Relaxed crystal structures

Ca2AuZn2P3 (P63/mmc), relaxed in r2SCAN:
{"group": "P6_3/mmc", "cell": {"a": 4.14, "c": 21.458}, "sites": [["Ca", "4e", 0, 0, 0.1556], ["Au", "2c", "1/3", "2/3", 0.25], ["Zn", "4f", "1/3", "2/3", 0.5422], ["P", "2d", "1/3", "2/3", 0.75], ["P", "4f", "1/3", "2/3", 0.0736]]}

Ca2RhZn6 (P-3m1), relaxed in r2SCAN:
{"group": "P-3m1", "cell": {"a": 5.609, "c": 5.896}, "sites": [["Ca", "2d", "1/3", "2/3", 0.1379], ["Rh", "1a", 0, 0, 0], ["Zn", "6i", 0.1733, 0.8267, 0.6685]]}

Ca2RhZn6 (R-3m), relaxed in r2SCAN:
{"group": "R-3m", "cell": {"a": 5.349, "c": 38.506}, "sites": [["Ca", "6c", 0, 0, 0.0541], ["Ca", "6c", 0, 0, 0.1509], ["Zn", "3b", 0, 0, 0.5], ["Rh", "6c", 0, 0, 0.2798], ["Zn", "6c", 0, 0, 0.3882], ["Zn", "9e", 0.5, 0, 0], ["Zn", "18h", 0.5023, 0.4977, 0.1088]]}

Ca2Cu15Zn2 (R-3m), relaxed in r2SCAN:
{"group": "R-3m", "cell": {"a": 8.527, "c": 12.447}, "sites": [["Ca", "6c", 0, 0, 0.3473], ["Cu", "9d", 0.5, 0, 0.5], ["Cu", "18f", 0.2964, 0, 0], ["Cu", "18h", 0.1649, 0.8351, 0.1776], ["Zn", "6c", 0, 0, 0.1001]]}

Ca2ZnGa7 (P-4m2), relaxed in r2SCAN:
{"group": "P-4m2", "cell": {"a": 4.248, "c": 10.773}, "sites": [["Ca", "2g", 0, 0.5, 0.2471], ["Zn", "1a", 0, 0, 0], ["Ga", "1b", 0.5, 0.5, 0], ["Ga", "1c", 0.5, 0.5, 0.5], ["Ga", "1d", 0, 0, 0.5], ["Ga", "2g", 0, 0.5, 0.6377], ["Ga", "2g", 0, 0.5, 0.8652]]}

Ca2ZnGa7 (C2), relaxed in r2SCAN:
{"group": "C2", "cell": {"a": 6.012, "b": 5.993, "c": 10.793, "beta": 91.07}, "sites": [["Ca", "4c", 0.262, 0.25, 0.2464], ["Zn", "2a", 0, 0.0018, 0], ["Ga", "2a", 0, 0.4987, 0], ["Ga", "2b", 0, 0.5196, 0.5], ["Ga", "2b", 0, 0.9813, 0.5], ["Ga", "4c", 0.2247, 0.2504, 0.6368], ["Ga", "4c", 0.247, 0.2503, 0.8649]]}

Ca3Mg2Zn9 (Immm), relaxed in r2SCAN:
{"group": "Immm", "cell": {"a": 4.493, "b": 8.779, "c": 13.632}, "sites": [["Ca", "2a", 0, 0, 0], ["Ca", "4i", 0, 0, 0.2887], ["Mg", "4h", 0, 0.1869, 0.5], ["Zn", "2d", 0.5, 0, 0.5], ["Zn", "8l", 0, 0.2874, 0.1372], ["Zn", "8l", 0, 0.3544, 0.3315]]}

CaMgZn4 (F-43m), relaxed in r2SCAN:
{"group": "F-43m", "cell": {"a": 7.542}, "sites": [["Ca", "4a", 0, 0, 0], ["Mg", "4c", 0.25, 0.25, 0.25], ["Zn", "16e", 0.6253, 0.6253, 0.6253]]}
